Relaxed structures from a DFT study of the aqueous equilibrium [Ce(HO2)(H2O)6]²⁺ ⇌ [Ce(HO2)(OH)(H2O)5]⁺ + H⁺; ligand, in any protonation state: peroxide

They can include metastable forms and fragments. Learned potentials proposed many of the starting structures.

A dissolved species (1 Ce, 13 H and 8 O atoms, charge +2, doublet), relaxed in B3LYP-D4 in a continuum of water:
22
pbc="F F F"
Ce -0.308 -0.235 0.207
O -0.481 -2.188 1.402
O -0.235 -1.283 2.529
O -2.187 -0.012 -1.554
O 2.25 -0.711 0.368
O 0.736 1.766 1.463
O 0.079 -2.082 -1.562
O 0.759 1.018 -1.826
O -2.395 0.752 1.37
H 0.687 -1.476 2.782
H -1.973 -0.171 -2.487
H -2.738 0.786 -1.546
H 2.614 -1.24 -0.361
H 2.809 0.081 0.409
H 1.378 1.572 2.166
H 1.152 2.455 0.92
H 0.516 -1.788 -2.377
H 0.578 -2.862 -1.272
H 1.649 1.383 -1.701
H 0.238 1.741 -2.21
H -2.301 0.971 2.311
H -2.83 1.521 0.968

A dissolved species (1 Ce, 11 H and 7 O atoms, charge +2, doublet), relaxed in B3LYP-D4 in a continuum of water:
19
pbc="F F F"
Ce 0.113 0.255 -0.074
O 1.308 1.194 -1.774
O 2.38 0.37 -1.206
O 1.192 1.223 2.032
O -0.964 2.57 0.002
O 1.209 -1.807 1.016
O -0.214 -1.576 -1.857
O -2.359 -0.406 0.163
H 1.53 0.603 2.699
H -0.397 -1.265 -2.758
H 0.697 -2.268 1.701
H -2.877 -0.031 0.894
H -1.812 2.669 0.463
H -0.859 -2.284 -1.693
H 2.483 -0.354 -1.85
H 0.714 1.907 2.529
H -1.067 3.052 -0.835
H -2.6 -1.346 0.13
H 1.522 -2.505 0.418

A dissolved species (1 Ce, 9 H and 6 O atoms, charge +2, doublet), relaxed in B3LYP-D4 in a continuum of water:
16
pbc="F F F"
Ce -0.108 -0.42 -0.274
O -0.52 -2.624 -0.543
O -0.112 -2.69 0.862
O 2.393 -0.208 -0.515
O -0.131 1.092 -2.344
O 0.195 0.241 2.148
O -2.313 0.815 0.067
H -0.948 -2.846 1.34
H 2.832 -0.593 -1.291
H 2.822 0.652 -0.369
H -0.86 1.722 -2.467
H 0.679 1.586 -2.553
H 0.817 -0.272 2.689
H 0.381 1.174 2.348
H -2.289 1.786 0.051
H -2.838 0.584 0.851

A dissolved species (1 Ce, 11 H and 7 O atoms, charge +2, doublet), relaxed in B3LYP-D4 in a continuum of water:
19
pbc="F F F"
Ce 0.157 0.34 -0.27
O 1.731 1.021 -1.777
O 2.588 0.142 -0.974
O 1.212 1.198 1.888
O -1.043 2.579 0.102
O 0.668 -1.855 0.962
O -0.207 -1.446 -2.081
O -2.333 -0.303 -0.033
H 1.884 0.641 2.315
H -0.124 -1.149 -3.001
H 0.161 -2.034 1.771
H -2.566 -1.233 -0.188
H -0.491 3.347 0.319
H -1.018 -1.978 -2.052
H 2.719 -0.637 -1.545
H 0.623 1.49 2.602
H -1.777 2.601 0.738
H -2.78 -0.061 0.795
H 0.595 -2.663 0.429

A dissolved species (1 Ce, 9 H and 6 O atoms, charge +2, doublet), relaxed in B3LYP-D4 in a continuum of water:
16
pbc="F F F"
Ce 0.488 0.243 -0.107
O 2.435 -1.371 -0.411
O 2.705 0.068 -0.501
O -0.676 -1.385 -1.627
O -0.011 -1.158 1.943
O -0.67 1.892 -1.65
O -0.398 2.028 1.495
H 2.824 -1.625 0.447
H -0.43 -2.324 -1.592
H -1.643 -1.366 -1.716
H 0.233 -2.098 1.925
H -0.902 -1.125 2.328
H -1.611 2.084 -1.503
H -0.577 1.766 -2.609
H -1.11 2.61 1.183
H -0.655 1.761 2.393

A dissolved species (1 Ce, 15 H and 9 O atoms, charge +2, doublet), relaxed in B3LYP-D4 in a continuum of water:
25
pbc="F F F"
Ce -0.074 -0.212 -0.127
O -2.361 -1.139 -0.792
O -1.242 -2.087 -0.845
O -1.554 1.858 0.397
O 1.128 0.832 1.969
O -1.524 -0.813 2.01
O 1.164 -2.114 1.18
O 1.818 -1.15 -1.656
O 1.496 1.763 -0.917
O -0.681 0.541 -2.557
H -2.806 -1.361 0.047
H -2.092 2.175 -0.346
H -1.078 2.64 0.717
H 0.654 0.688 2.803
H 1.277 1.79 1.924
H -1.845 -0.048 2.513
H -1.087 -1.382 2.663
H 2.098 -1.956 1.392
H 1.142 -2.992 0.769
H 1.952 -2.109 -1.587
H 1.69 -0.979 -2.603
H 2.434 1.525 -0.98
H 1.476 2.573 -0.383
H -0.362 1.423 -2.806
H -1.624 0.533 -2.784

A dissolved species (1 Ce, 13 H and 8 O atoms, charge +2, doublet), relaxed in B3LYP-D4 in a continuum of water:
22
pbc="F F F"
Ce 0.253 0.196 -0.087
O 2.216 1.487 0.9
O 2.005 1.611 -0.546
O 0.072 0.666 -2.62
O -2.317 0.298 -0.671
O -0.327 -0.594 2.312
O 2.156 -1.509 0.3
O -0.799 2.284 1
O -0.482 -2.199 -0.841
H 1.937 2.353 1.25
H -0.317 -0.029 -3.174
H 0.899 0.917 -3.063
H -2.884 -0.316 -0.178
H -2.535 0.148 -1.605
H -0.438 -1.546 2.465
H -1.096 -0.174 2.728
H 1.924 -2.356 0.715
H 2.903 -1.166 0.816
H -1.748 2.272 1.197
H -0.373 2.675 1.779
H -1.239 -2.239 -1.446
H 0.191 -2.78 -1.231

A dissolved species (1 Ce, 15 H and 9 O atoms, charge +2, doublet), relaxed in B3LYP-D4 in a continuum of water:
25
pbc="F F F"
Ce 0.108 0.129 -0.01
O 0.234 2.631 -0.519
O 0.518 2.239 0.866
O 2.358 -0.101 1.332
O -1.016 0.186 -2.355
O -0.474 -0.572 2.421
O -2.302 1.133 0.402
O 1.956 0.464 -1.817
O -1.715 -1.808 -0.184
O 1.197 -2.238 -0.443
H -0.658 3.019 -0.473
H 2.766 0.767 1.481
H 3.06 -0.646 0.943
H -1.958 0.421 -2.348
H -0.61 0.789 -2.997
H -1.269 -0.166 2.802
H 0.231 -0.413 3.069
H -2.355 1.716 1.175
H -2.992 0.465 0.538
H 2.698 -0.16 -1.788
H 2.363 1.345 -1.825
H -2.521 -1.603 -0.684
H -2.028 -2.122 0.679
H 0.505 -2.918 -0.406
H 1.902 -2.559 0.141

A dissolved species (1 Ce, 13 H and 8 O atoms, charge +2, doublet), relaxed in B3LYP-D4 in a continuum of water:
22
pbc="F F F"
Ce -0.034 -0.262 -0.249
O 1.894 -0.168 -1.921
O 0.536 -0.207 -2.476
O 1.882 0.109 1.457
O -1.928 -1.978 0.1
O 0.431 2.316 -0.289
O 1.046 -2.595 -0.143
O -2.131 0.757 -1.362
O -1.287 0.735 1.815
H 2.168 0.759 -2.049
H 2.791 0.089 1.118
H 1.829 0.911 2
H -1.781 -2.705 0.726
H -2.819 -1.646 0.294
H 0.196 2.77 -1.114
H 1.347 2.579 -0.107
H 0.973 -3.102 0.682
H 1.985 -2.638 -0.388
H -1.972 1.381 -2.089
H -2.759 1.205 -0.774
H -1.452 0.144 2.567
H -0.915 1.544 2.201

A dissolved species (1 Ce, 17 H and 10 O atoms, charge +2, doublet), relaxed in B3LYP-D4 in a continuum of water:
28
pbc="F F F"
Ce 0.259 0.067 -0.122
O -2.715 -0.525 1.214
O -1.718 0.537 1.304
O 2.313 1.665 -0.134
O 0.775 -1.91 -1.766
O 2.387 -1.25 0.633
O -0.564 -2.182 0.937
O -1.961 -0.404 -1.39
O -0.647 2.554 -0.065
O 0.677 0.593 2.452
O 0.561 0.987 -2.544
H -3.435 -0.209 1.785
H 3.064 1.349 0.392
H 2.135 2.564 0.187
H 0.293 -2.718 -1.526
H 0.553 -1.746 -2.696
H 2.502 -1.32 1.595
H 2.434 -2.161 0.303
H -1.446 -1.928 1.281
H -0.049 -2.454 1.713
H -1.969 -1.214 -1.922
H -2.576 -0.568 -0.643
H -0.897 2.91 -0.932
H -1.484 2.275 0.358
H -0.301 0.633 2.556
H 1.001 1.482 2.663
H -0.263 1.162 -3.026
H 1.072 1.809 -2.605

A dissolved species (1 Ce, 11 H and 7 O atoms, charge +2, doublet), relaxed in B3LYP-D4 in a continuum of water:
19
pbc="F F F"
Ce -0.099 -0.223 -0.558
O 0.886 0.707 -2.687
O -0.562 0.474 -2.69
O 0.068 -2.765 -0.425
O 0.172 2.146 0.374
O 2.381 -0.387 0.038
O -2.557 0.41 -0.317
O -0.677 -0.671 1.953
H 0.868 -3.137 -0.018
H -2.916 1.144 -0.841
H 3.006 0.2 -0.418
H 0.966 1.677 -2.641
H -0.623 0.083 2.563
H 0.878 2.297 1.024
H -0.198 -1.392 2.393
H -0.672 -3.271 -0.051
H 2.634 -0.357 0.975
H -2.934 0.51 0.572
H -0.622 2.556 0.755

A dissolved species (1 Ce, 15 H and 9 O atoms, charge +2, doublet), relaxed in B3LYP-D4 in a continuum of water:
25
pbc="F F F"
Ce -0.168 0.012 0.043
O 1.913 2.297 0.941
O 0.471 2.061 0.983
O 1.704 0.953 -1.523
O -0.743 -1.235 2.233
O 0.865 -2.058 -1.124
O 2.06 -0.408 1.328
O -2.133 -1.609 -0.638
O -2.395 1.026 0.931
O -1.296 1.106 -2.02
H 2.021 3.093 1.488
H 2.388 0.325 -1.805
H 2.16 1.587 -0.936
H -0.032 -1.767 2.624
H -1.516 -1.821 2.197
H 0.559 -2.93 -0.828
H 1.834 -2.111 -1.121
H 2.741 -0.905 0.85
H 2.393 0.513 1.381
H -2.093 -1.988 -1.53
H -3.023 -1.229 -0.563
H -2.721 1.788 0.425
H -2.382 1.322 1.855
H -1.936 0.557 -2.5
H -0.673 1.423 -2.693

A dissolved species (1 Ce, 15 H and 9 O atoms, charge +2, doublet), relaxed in B3LYP-D4 in a continuum of water:
25
pbc="F F F"
Ce -0.062 -0.219 -0.119
O -2.359 -1.109 -0.8
O -1.257 -2.077 -0.839
O -1.501 1.878 0.396
O 1.184 0.791 1.969
O -1.504 -0.8 2.024
O 1.125 -2.17 1.164
O 1.846 -1.141 -1.629
O 1.488 1.783 -0.898
O -0.641 0.536 -2.56
H -2.826 -1.328 0.027
H -2.305 1.979 -0.138
H -1.032 2.723 0.306
H 0.748 0.616 2.818
H 1.306 1.753 1.94
H -1.81 -0.034 2.535
H -1.062 -1.375 2.668
H 2.074 -2.062 1.34
H 1.04 -3.049 0.763
H 1.953 -2.105 -1.603
H 1.758 -0.919 -2.57
H 2.428 1.677 -0.681
H 1.244 2.65 -0.537
H -0.25 1.39 -2.802
H -1.584 0.612 -2.774

A dissolved species with 12 outer waters (1 Ce, 39 H and 21 O atoms, charge +2, doublet), relaxed in B3LYP-D4 in a continuum of water:
61
pbc="F F F"
Ce -1.075 -1.494 -0.032
O -3.584 -2.061 -0.299
O -2.618 -3.144 -0.515
O -1.104 1.1 0.428
O 0.997 1.109 2.12
O -2.205 -1.43 2.263
O 0.882 -1.616 1.714
O 0.366 -3.431 -0.9
O 1.032 -0.404 -1.265
O -1.768 -0.585 -2.344
H -3.922 -2.232 0.599
H -0.887 1.48 -0.442
H -0.299 1.227 0.995
H 0.566 1.153 3.011
H 1.745 1.724 2.139
H -2.599 -0.572 2.566
H -1.623 -1.702 3.005
H 1.135 -0.67 1.83
H 1.653 -2.075 1.309
H 1.287 -3.311 -0.578
H 0.404 -3.229 -1.863
H 1.89 -0.345 -0.776
H 0.849 0.499 -1.567
H -1.16 -1.067 -2.946
H -1.498 0.361 -2.397
O -0.236 -1.863 4.173
H 0.356 -1.955 3.389
H -0.019 -2.586 4.78
O -3.079 0.92 3.353
H -2.203 1.061 3.776
H -3.163 1.633 2.686
O -0.94 2.118 -2.26
H -0.661 2.31 -3.169
H -1.754 2.669 -2.1
O 3.814 2.084 -1.528
H 3.865 1.909 -2.479
H 2.916 2.475 -1.382
O 2.846 -2.835 0.224
H 3.291 -1.99 -0.003
H 3.535 -3.428 0.559
O -3.053 2.823 1.181
H -2.295 2.231 0.942
H -2.647 3.607 1.581
O 3.473 -0.156 -0.049
H 3.359 0.175 0.856
H 3.707 0.641 -0.594
O -0.464 0.867 4.404
H -0.209 1.256 5.254
H -0.357 -0.109 4.507
O 0.351 -2.114 -3.342
H 0.845 -2.238 -4.184
H 0.857 -1.472 -2.8
O 1.645 -2.59 -5.742
H 2.575 -2.851 -5.643
H 1.67 -1.832 -6.348
O 1.353 3.136 -0.878
H 1.19 2.807 0.02
H 0.569 2.841 -1.39
O -3.196 3.448 -1.569
H -3.172 4.41 -1.689
H -3.236 3.312 -0.594

A dissolved species with 12 outer waters (1 Ce, 39 H and 21 O atoms, charge +2, doublet), relaxed in B3LYP-D4 in a continuum of water:
61
pbc="F F F"
Ce -0.163 -0.056 -0.077
O -2.429 -1.159 -0.935
O -1.279 -2.027 -0.712
O -1.612 2.04 -0.024
O 0.642 1.037 2.226
O -2.118 -0.491 1.651
O 0.922 -1.909 1.489
O 1.945 -1.131 -1.26
O 1.521 1.964 -0.608
O -0.414 0.471 -2.635
H -2.837 -1.106 -0.044
H -2.077 2.373 -0.833
H -1.104 2.788 0.351
H 0.192 0.8 3.072
H 1.56 0.692 2.322
H -2.385 0.319 2.151
H -1.844 -1.142 2.334
H 1.764 -1.5 1.799
H 1.174 -2.677 0.929
H 2.01 -2.065 -0.95
H 1.778 -1.218 -2.231
H 2.445 1.67 -0.442
H 1.315 2.675 0.038
H -0.035 1.34 -2.915
H -1.341 0.449 -2.961
O 1.631 -3.75 -0.446
H 1.001 -3.919 -1.189
H 2.295 -4.454 -0.475
O 0.335 3.55 1.307
H 0.558 4.323 1.846
H 0.478 2.751 1.871
O -0.625 0.339 4.568
H -0.154 0.42 5.411
H -0.713 -0.627 4.383
O -0.881 -2.145 3.49
H -1.079 -3.038 3.808
H -0.154 -2.229 2.823
O -0.212 -3.642 -2.479
H -0.777 -3.043 -1.906
H -0.788 -4.362 -2.776
O -3.104 0.216 -3.207
H -3.089 -0.45 -2.488
H -3.499 -0.213 -3.98
O 0.921 2.789 -3.134
H 1.235 2.641 -2.209
H 0.406 3.61 -3.1
O 3.04 -0.301 2.215
H 3.512 -0.01 1.397
H 3.709 -0.388 2.91
O -2.657 1.683 3.259
H -1.959 1.353 3.867
H -2.275 2.474 2.848
O 1.063 -1.536 -3.834
H 0.602 -2.35 -3.53
H 0.451 -0.809 -3.577
O 3.824 0.511 -0.252
H 3.295 -0.168 -0.743
H 4.692 0.556 -0.678
O -3.032 2.802 -2.219
H -3.141 1.931 -2.663
H -2.537 3.345 -2.852

A dissolved species with 12 outer waters (1 Ce, 37 H and 20 O atoms, charge +2, doublet), relaxed in B3LYP-D4 in a continuum of water:
58
pbc="F F F"
Ce -1.211 -0.15 1.128
O -1.913 -1.452 2.891
O -0.462 -1.467 3.122
O -3.203 -0.434 -0.519
O 1.278 -0.451 0.524
O -0.206 1.634 2.654
O -0.829 -2.169 -0.581
O -0.684 1.693 -0.634
O -3.109 1.457 1.839
H -0.188 -2.398 2.862
H -2.953 -0.701 -1.416
H -3.705 0.41 -0.622
H 1.521 -0.414 -0.432
H 1.939 0.128 0.964
H 0.678 1.447 3.074
H -0.131 2.514 2.255
H -0.821 -1.666 -1.433
H 0.078 -2.501 -0.481
H 0.227 2.068 -0.657
H -1.273 2.312 -1.128
H -2.828 2.214 2.376
H -3.595 1.831 1.065
O 1.968 2.606 -0.66
H 2.307 2.523 -1.567
H 2.018 3.556 -0.47
O 3.447 1.14 1.277
H 3.136 1.687 0.526
H 3.998 0.402 0.92
O 4.777 -1.184 0.609
H 4.07 -1.858 0.706
H 5.113 -1.306 -0.292
O 2.194 1.036 3.691
H 2.563 1.687 4.307
H 2.739 1.107 2.871
O -2.153 1.302 -4.255
H -1.545 0.664 -3.809
H -1.672 1.611 -5.038
O -1.879 -4.413 0.685
H -1.862 -5.203 0.124
H -1.678 -3.666 0.082
O -2.434 3.07 -2.209
H -2.347 2.519 -3.033
H -2.34 3.995 -2.483
O -0.628 -0.313 -2.61
H 0.341 -0.423 -2.716
H -0.687 0.39 -1.922
O 0.274 -3.915 2.384
H 1.055 -3.7 1.828
H -0.437 -4.188 1.758
O 2.106 -0.518 -2.124
H 2.704 0.198 -2.392
H 2.601 -1.335 -2.293
O 2.468 -2.905 0.894
H 2.434 -3.333 0.024
H 1.982 -2.053 0.775
O -4.299 2.064 -0.533
H -5.216 2.312 -0.723
H -3.728 2.544 -1.185
